Relaxed structures from a DFT study of Mo(HI)(NH)I adsorbed on Mo/N-terminated β-Mo2N(001)

They can include metastable forms and reference structures, such as a clean host or a free molecule. Learned potentials proposed many of the starting structures, and made any amorphous part.

A slab (H2I2Mo73N37), relaxed in rev-vdW-DF2 with the first 72 atoms held:
114
Lattice="12.0037 0 0 -3.0009 9.0027 0 0 0 27.5" pbc="T T F"
Mo 1.511 1.5 6
Mo 7.512 1.5 6
Mo -1.49 4.501 6
Mo 4.511 4.501 6
Mo 1.51 7.502 6
Mo 7.512 7.502 6
N 0.01 0 6.094
N 6.012 0 6.094
N 3.011 3.001 6.094
N 9.013 3.001 6.094
N 0.01 6.002 6.094
N 6.012 6.002 6.094
Mo 4.511 1.5 6.189
Mo 10.513 1.5 6.189
Mo 1.511 4.501 6.189
Mo 7.512 4.501 6.189
Mo -1.49 7.502 6.189
Mo 4.511 7.502 6.189
Mo 3.011 0 7.997
Mo 9.013 0 7.997
Mo 0.01 3.001 7.997
Mo 6.012 3.001 7.997
Mo 3.011 6.002 7.997
Mo 9.013 6.002 7.997
N 1.511 1.5 8.091
N 7.512 1.5 8.091
N -1.49 4.501 8.091
N 4.511 4.501 8.091
N 1.51 7.502 8.091
N 7.512 7.502 8.091
Mo 0.01 0 8.185
Mo 6.012 0 8.185
Mo 3.011 3.001 8.185
Mo 9.013 3.001 8.185
Mo 0.01 6.002 8.185
Mo 6.012 6.002 8.185
Mo 4.511 1.5 9.993
Mo 10.513 1.5 9.993
Mo 1.511 4.501 9.993
Mo 7.512 4.501 9.993
Mo -1.49 7.502 9.993
Mo 4.511 7.502 9.993
N 3.011 0 10.088
N 9.013 0 10.088
N 0.01 3.001 10.088
N 6.012 3.001 10.088
N 3.011 6.002 10.088
N 9.013 6.002 10.088
Mo 1.511 1.5 10.182
Mo 7.512 1.5 10.182
Mo -1.49 4.501 10.182
Mo 4.511 4.501 10.182
Mo 1.51 7.502 10.182
Mo 7.512 7.502 10.182
Mo 0.01 0 11.99
Mo 6.012 0 11.99
Mo 3.011 3.001 11.99
Mo 9.013 3.001 11.99
Mo 0.01 6.002 11.99
Mo 6.012 6.002 11.99
N 4.511 1.5 12.084
N 10.513 1.5 12.084
N 1.511 4.501 12.084
N 7.512 4.501 12.084
N -1.49 7.502 12.084
N 4.511 7.502 12.084
Mo 3.011 0 12.178
Mo 9.013 0 12.178
Mo 0.01 3.001 12.178
Mo 6.012 3.001 12.178
Mo 3.011 6.002 12.178
Mo 9.013 6.002 12.178
Mo 1.499 7.483 13.88
N 3.005 3.011 14.044
N 0.007 0.018 14.07
N 8.998 2.982 14.069
Mo 4.567 4.445 14.078
Mo 10.506 4.482 14.136
N -0.012 6.011 14.063
N 6.025 5.998 14.05
N 2.999 8.984 14.085
Mo 1.486 1.545 14.18
Mo 7.504 1.463 14.193
Mo 1.461 4.476 14.24
Mo 7.507 7.509 14.171
Mo 4.515 1.537 14.262
Mo 10.497 1.483 14.278
Mo 7.506 4.501 14.268
Mo -1.518 7.47 14.259
Mo 4.538 7.544 14.258
N 1.473 7.52 15.879
Mo 9.024 0.01 16.011
Mo 6.021 3.024 15.998
Mo 0.043 3.065 16.043
Mo 3.091 6.034 16.016
Mo 5.997 6.043 16.047
Mo 9.024 6.029 15.992
Mo 3.107 0.076 16.055
Mo 6.015 0.1 16.129
Mo 8.979 3.005 16.06
Mo 2.929 3.051 16.073
Mo -0.043 5.931 16.105
Mo -2.96 8.96 16.059
N 4.551 4.471 16.249
N 1.478 1.493 16.317
N 10.434 4.497 16.32
N 7.547 1.52 16.395
N 7.507 7.508 16.355
N 4.54 0.09 17.683
Mo 1.745 7.022 17.831
I 1.406 4.157 18.412
H 4.537 0.77 18.452
I 3.905 6.975 19.67
H 3.516 7.258 21.302

A slab (H2I2Mo73N37), relaxed in rev-vdW-DF2 with the first 72 atoms held:
114
Lattice="12.0037 0 0 -3.0009 9.0027 0 0 0 27.5" pbc="T T F"
Mo 1.511 1.5 6
Mo 7.512 1.5 6
Mo -1.49 4.501 6
Mo 4.511 4.501 6
Mo 1.51 7.502 6
Mo 7.512 7.502 6
N 0.01 0 6.094
N 6.012 0 6.094
N 3.011 3.001 6.094
N 9.013 3.001 6.094
N 0.01 6.002 6.094
N 6.012 6.002 6.094
Mo 4.511 1.5 6.189
Mo 10.513 1.5 6.189
Mo 1.511 4.501 6.189
Mo 7.512 4.501 6.189
Mo -1.49 7.502 6.189
Mo 4.511 7.502 6.189
Mo 3.011 0 7.997
Mo 9.013 0 7.997
Mo 0.01 3.001 7.997
Mo 6.012 3.001 7.997
Mo 3.011 6.002 7.997
Mo 9.013 6.002 7.997
N 1.511 1.5 8.091
N 7.512 1.5 8.091
N -1.49 4.501 8.091
N 4.511 4.501 8.091
N 1.51 7.502 8.091
N 7.512 7.502 8.091
Mo 0.01 0 8.185
Mo 6.012 0 8.185
Mo 3.011 3.001 8.185
Mo 9.013 3.001 8.185
Mo 0.01 6.002 8.185
Mo 6.012 6.002 8.185
Mo 4.511 1.5 9.993
Mo 10.513 1.5 9.993
Mo 1.511 4.501 9.993
Mo 7.512 4.501 9.993
Mo -1.49 7.502 9.993
Mo 4.511 7.502 9.993
N 3.011 0 10.088
N 9.013 0 10.088
N 0.01 3.001 10.088
N 6.012 3.001 10.088
N 3.011 6.002 10.088
N 9.013 6.002 10.088
Mo 1.511 1.5 10.182
Mo 7.512 1.5 10.182
Mo -1.49 4.501 10.182
Mo 4.511 4.501 10.182
Mo 1.51 7.502 10.182
Mo 7.512 7.502 10.182
Mo 0.01 0 11.99
Mo 6.012 0 11.99
Mo 3.011 3.001 11.99
Mo 9.013 3.001 11.99
Mo 0.01 6.002 11.99
Mo 6.012 6.002 11.99
N 4.511 1.5 12.084
N 10.513 1.5 12.084
N 1.511 4.501 12.084
N 7.512 4.501 12.084
N -1.49 7.502 12.084
N 4.511 7.502 12.084
Mo 3.011 0 12.178
Mo 9.013 0 12.178
Mo 0.01 3.001 12.178
Mo 6.012 3.001 12.178
Mo 3.011 6.002 12.178
Mo 9.013 6.002 12.178
Mo 1.537 1.498 13.88
N 6.009 0.002 14.04
N 0.019 0.019 14.087
N 3.003 3.015 14.064
N 8.999 3.023 14.064
N 0.008 6 14.057
N 6.02 6.022 14.073
Mo 1.57 7.452 14.088
Mo 4.519 1.538 14.241
Mo 7.482 1.514 14.161
Mo 4.531 4.502 14.15
Mo 10.487 4.533 14.179
Mo 7.552 7.513 14.194
Mo 10.474 1.491 14.254
Mo 1.555 4.542 14.258
Mo 7.525 4.529 14.272
Mo -1.532 7.48 14.267
Mo 4.474 7.495 14.277
N 1.494 1.527 15.877
Mo -0.066 2.897 16.049
Mo 5.958 2.959 16.027
Mo -0.014 5.987 16.049
Mo 2.98 5.987 16.004
Mo 8.992 6.002 16.021
Mo -0.026 8.934 16.023
Mo 5.984 8.998 15.983
Mo 5.937 0.082 16.076
Mo 9.043 3.018 16.056
Mo 3.072 3.072 16.104
Mo 6.006 6.04 16.062
Mo 8.909 8.999 16.132
N 7.547 1.502 16.285
N 4.537 4.566 16.332
N 1.524 7.465 16.265
N 10.484 4.538 16.369
N 7.471 7.483 16.401
N -0.101 1.487 17.677
Mo 1.976 1.321 17.862
H 11.201 1.506 18.424
I 4.846 1.596 18.393
I 1.882 0.393 20.493
H 3.47 0.547 21.007

A slab (H2I2Mo73N37), relaxed in rev-vdW-DF2 with the first 72 atoms held:
114
Lattice="12.0037 0 0 -3.0009 9.0027 0 0 0 27.5" pbc="T T F"
Mo 1.511 1.5 6
Mo 7.512 1.5 6
Mo -1.49 4.501 6
Mo 4.511 4.501 6
Mo 1.51 7.502 6
Mo 7.512 7.502 6
N 0.01 0 6.094
N 6.012 0 6.094
N 3.011 3.001 6.094
N 9.013 3.001 6.094
N 0.01 6.002 6.094
N 6.012 6.002 6.094
Mo 4.511 1.5 6.189
Mo 10.513 1.5 6.189
Mo 1.511 4.501 6.189
Mo 7.512 4.501 6.189
Mo -1.49 7.502 6.189
Mo 4.511 7.502 6.189
Mo 3.011 0 7.997
Mo 9.013 0 7.997
Mo 0.01 3.001 7.997
Mo 6.012 3.001 7.997
Mo 3.011 6.002 7.997
Mo 9.013 6.002 7.997
N 1.511 1.5 8.091
N 7.512 1.5 8.091
N -1.49 4.501 8.091
N 4.511 4.501 8.091
N 1.51 7.502 8.091
N 7.512 7.502 8.091
Mo 0.01 0 8.185
Mo 6.012 0 8.185
Mo 3.011 3.001 8.185
Mo 9.013 3.001 8.185
Mo 0.01 6.002 8.185
Mo 6.012 6.002 8.185
Mo 4.511 1.5 9.993
Mo 10.513 1.5 9.993
Mo 1.511 4.501 9.993
Mo 7.512 4.501 9.993
Mo -1.49 7.502 9.993
Mo 4.511 7.502 9.993
N 3.011 0 10.088
N 9.013 0 10.088
N 0.01 3.001 10.088
N 6.012 3.001 10.088
N 3.011 6.002 10.088
N 9.013 6.002 10.088
Mo 1.511 1.5 10.182
Mo 7.512 1.5 10.182
Mo -1.49 4.501 10.182
Mo 4.511 4.501 10.182
Mo 1.51 7.502 10.182
Mo 7.512 7.502 10.182
Mo 0.01 0 11.99
Mo 6.012 0 11.99
Mo 3.011 3.001 11.99
Mo 9.013 3.001 11.99
Mo 0.01 6.002 11.99
Mo 6.012 6.002 11.99
N 4.511 1.5 12.084
N 10.513 1.5 12.084
N 1.511 4.501 12.084
N 7.512 4.501 12.084
N -1.49 7.502 12.084
N 4.511 7.502 12.084
Mo 3.011 0 12.178
Mo 9.013 0 12.178
Mo 0.01 3.001 12.178
Mo 6.012 3.001 12.178
Mo 3.011 6.002 12.178
Mo 9.013 6.002 12.178
N 3.038 2.982 14.034
N 0.028 5.997 14.026
Mo 1.523 1.478 14.084
N 9.015 3.008 14.052
Mo -1.502 4.522 14.121
N 6.015 6.005 14.054
N -2.988 9.002 14.054
N 3.014 8.997 14.068
Mo 7.498 1.53 14.169
Mo 7.439 4.418 14.205
Mo 1.516 4.475 14.241
Mo 4.525 4.488 14.159
Mo -1.449 7.52 14.238
Mo 1.47 7.513 14.178
Mo 7.508 7.546 14.151
Mo 4.524 1.495 14.26
Mo 10.513 1.484 14.259
Mo 4.545 7.502 14.265
Mo 9.01 0.002 16.003
Mo 0.004 3.047 15.96
Mo 3.008 3.046 16.024
Mo 6.026 3.028 16.009
Mo 3.024 6.01 15.983
Mo 8.946 2.944 16.071
Mo 6.06 5.938 16.075
Mo 8.998 5.994 16.069
Mo 0.102 6.069 16.117
Mo -2.87 8.913 16.149
Mo -0.126 8.978 16.092
Mo 3.032 8.959 16.057
N 1.495 1.608 16.152
N 10.497 4.444 16.212
N 7.468 1.459 16.317
N 4.49 4.512 16.301
N 7.438 7.553 16.287
N 1.579 7.529 16.355
Mo -1.495 6.804 17.824
N -1.53 8.723 17.853
I 7.448 4.396 18.236
H 1.508 0.429 18.592
I -0.332 4.927 19.463
H -1.305 4.678 20.861

A slab (H2I2Mo73N37), relaxed in rev-vdW-DF2 with the first 72 atoms held:
114
Lattice="12.0037 0 0 -3.0009 9.0027 0 0 0 27.5" pbc="T T F"
Mo 1.511 1.5 6
Mo 7.512 1.5 6
Mo -1.49 4.501 6
Mo 4.511 4.501 6
Mo 1.51 7.502 6
Mo 7.512 7.502 6
N 0.01 0 6.094
N 6.012 0 6.094
N 3.011 3.001 6.094
N 9.013 3.001 6.094
N 0.01 6.002 6.094
N 6.012 6.002 6.094
Mo 4.511 1.5 6.189
Mo 10.513 1.5 6.189
Mo 1.511 4.501 6.189
Mo 7.512 4.501 6.189
Mo -1.49 7.502 6.189
Mo 4.511 7.502 6.189
Mo 3.011 0 7.997
Mo 9.013 0 7.997
Mo 0.01 3.001 7.997
Mo 6.012 3.001 7.997
Mo 3.011 6.002 7.997
Mo 9.013 6.002 7.997
N 1.511 1.5 8.091
N 7.512 1.5 8.091
N -1.49 4.501 8.091
N 4.511 4.501 8.091
N 1.51 7.502 8.091
N 7.512 7.502 8.091
Mo 0.01 0 8.185
Mo 6.012 0 8.185
Mo 3.011 3.001 8.185
Mo 9.013 3.001 8.185
Mo 0.01 6.002 8.185
Mo 6.012 6.002 8.185
Mo 4.511 1.5 9.993
Mo 10.513 1.5 9.993
Mo 1.511 4.501 9.993
Mo 7.512 4.501 9.993
Mo -1.49 7.502 9.993
Mo 4.511 7.502 9.993
N 3.011 0 10.088
N 9.013 0 10.088
N 0.01 3.001 10.088
N 6.012 3.001 10.088
N 3.011 6.002 10.088
N 9.013 6.002 10.088
Mo 1.511 1.5 10.182
Mo 7.512 1.5 10.182
Mo -1.49 4.501 10.182
Mo 4.511 4.501 10.182
Mo 1.51 7.502 10.182
Mo 7.512 7.502 10.182
Mo 0.01 0 11.99
Mo 6.012 0 11.99
Mo 3.011 3.001 11.99
Mo 9.013 3.001 11.99
Mo 0.01 6.002 11.99
Mo 6.012 6.002 11.99
N 4.511 1.5 12.084
N 10.513 1.5 12.084
N 1.511 4.501 12.084
N 7.512 4.501 12.084
N -1.49 7.502 12.084
N 4.511 7.502 12.084
Mo 3.011 0 12.178
Mo 9.013 0 12.178
Mo 0.01 3.001 12.178
Mo 6.012 3.001 12.178
Mo 3.011 6.002 12.178
Mo 9.013 6.002 12.178
Mo 1.487 7.497 13.886
N -2.987 9.002 14.042
Mo 1.448 1.556 14.079
N 3.016 3.003 14.057
N 9.002 2.977 14.069
Mo 10.492 4.493 14.137
N 0.014 5.985 14.062
N 6.027 5.98 14.066
N 3.002 8.982 14.082
Mo 7.471 1.492 14.19
Mo 4.542 4.465 14.181
Mo -1.506 7.461 14.239
Mo 7.545 7.487 14.166
Mo 4.555 1.527 14.264
Mo 10.552 1.509 14.277
Mo 1.467 4.465 14.26
Mo 7.496 4.471 14.271
Mo 4.548 7.509 14.255
N 1.538 7.45 15.884
Mo 9.041 0.004 15.981
Mo 3.043 0.091 16.031
Mo 0.04 3.02 16.004
Mo 6.037 3.001 16.022
Mo 9.076 6.046 16.03
Mo 6.112 0.002 16.127
Mo 3.034 3.024 16.051
Mo 9.018 2.959 16.058
Mo -0.06 5.947 16.103
Mo 5.986 5.986 16.058
Mo 3.104 6.101 16.052
Mo -2.926 8.917 16.079
N 1.491 1.538 16.255
N 10.488 4.435 16.317
N 7.476 7.498 16.292
N 7.552 1.513 16.395
N 4.548 4.46 16.373
N 3.101 7.532 17.684
Mo 1.023 7.742 17.828
I -1.847 7.39 18.403
H 3.775 7.552 18.457
I 3.975 0.863 19.706
H 4.308 0.462 21.324

A slab (H2I2Mo73N37), relaxed in rev-vdW-DF2 with the first 72 atoms held:
114
Lattice="12.0037 0 0 -3.0009 9.0027 0 0 0 27.5" pbc="T T F"
Mo 1.511 1.5 6
Mo 7.512 1.5 6
Mo -1.49 4.501 6
Mo 4.511 4.501 6
Mo 1.51 7.502 6
Mo 7.512 7.502 6
N 0.01 0 6.094
N 6.012 0 6.094
N 3.011 3.001 6.094
N 9.013 3.001 6.094
N 0.01 6.002 6.094
N 6.012 6.002 6.094
Mo 4.511 1.5 6.189
Mo 10.513 1.5 6.189
Mo 1.511 4.501 6.189
Mo 7.512 4.501 6.189
Mo -1.49 7.502 6.189
Mo 4.511 7.502 6.189
Mo 3.011 0 7.997
Mo 9.013 0 7.997
Mo 0.01 3.001 7.997
Mo 6.012 3.001 7.997
Mo 3.011 6.002 7.997
Mo 9.013 6.002 7.997
N 1.511 1.5 8.091
N 7.512 1.5 8.091
N -1.49 4.501 8.091
N 4.511 4.501 8.091
N 1.51 7.502 8.091
N 7.512 7.502 8.091
Mo 0.01 0 8.185
Mo 6.012 0 8.185
Mo 3.011 3.001 8.185
Mo 9.013 3.001 8.185
Mo 0.01 6.002 8.185
Mo 6.012 6.002 8.185
Mo 4.511 1.5 9.993
Mo 10.513 1.5 9.993
Mo 1.511 4.501 9.993
Mo 7.512 4.501 9.993
Mo -1.49 7.502 9.993
Mo 4.511 7.502 9.993
N 3.011 0 10.088
N 9.013 0 10.088
N 0.01 3.001 10.088
N 6.012 3.001 10.088
N 3.011 6.002 10.088
N 9.013 6.002 10.088
Mo 1.511 1.5 10.182
Mo 7.512 1.5 10.182
Mo -1.49 4.501 10.182
Mo 4.511 4.501 10.182
Mo 1.51 7.502 10.182
Mo 7.512 7.502 10.182
Mo 0.01 0 11.99
Mo 6.012 0 11.99
Mo 3.011 3.001 11.99
Mo 9.013 3.001 11.99
Mo 0.01 6.002 11.99
Mo 6.012 6.002 11.99
N 4.511 1.5 12.084
N 10.513 1.5 12.084
N 1.511 4.501 12.084
N 7.512 4.501 12.084
N -1.49 7.502 12.084
N 4.511 7.502 12.084
Mo 3.011 0 12.178
Mo 9.013 0 12.178
Mo 0.01 3.001 12.178
Mo 6.012 3.001 12.178
Mo 3.011 6.002 12.178
Mo 9.013 6.002 12.178
N 9.009 3.006 14.049
N -0.006 6.014 14.037
N -0.003 0.021 14.05
Mo 1.539 1.498 14.142
N 3.021 2.991 14.066
Mo -1.499 4.538 14.116
Mo 4.509 4.479 14.14
N 6.008 6.002 14.054
Mo 1.496 7.48 14.148
N 3.024 8.986 14.052
Mo 7.524 1.492 14.156
Mo 1.499 4.507 14.245
Mo 7.499 7.512 14.159
Mo 4.513 1.479 14.257
Mo 10.461 1.462 14.252
Mo 7.514 4.511 14.258
Mo -1.497 7.52 14.251
Mo 4.552 7.535 14.252
Mo 3.013 0.005 15.986
Mo 6.014 0.035 16.046
Mo 9.027 0.013 15.98
Mo 6.024 2.997 15.98
Mo 8.972 2.993 16.044
Mo 3.035 6.004 16.034
Mo 9.013 6.015 15.983
Mo -2.984 8.972 16.04
Mo 0.016 3.002 16.084
Mo 2.935 3.077 16.096
Mo 0.101 5.911 16.148
Mo 6.042 6.002 16.051
N 4.567 4.464 16.245
N 10.44 4.532 16.231
N 1.527 1.453 16.281
N 7.502 7.518 16.348
N 1.508 7.558 16.255
N 7.522 1.487 16.352
Mo 1.33 4.643 17.958
N 0.135 3.202 18.084
H -0.399 2.775 18.848
I 3.44 6.289 18.812
I -0.405 6.132 19.758
H -0.059 5.973 21.401
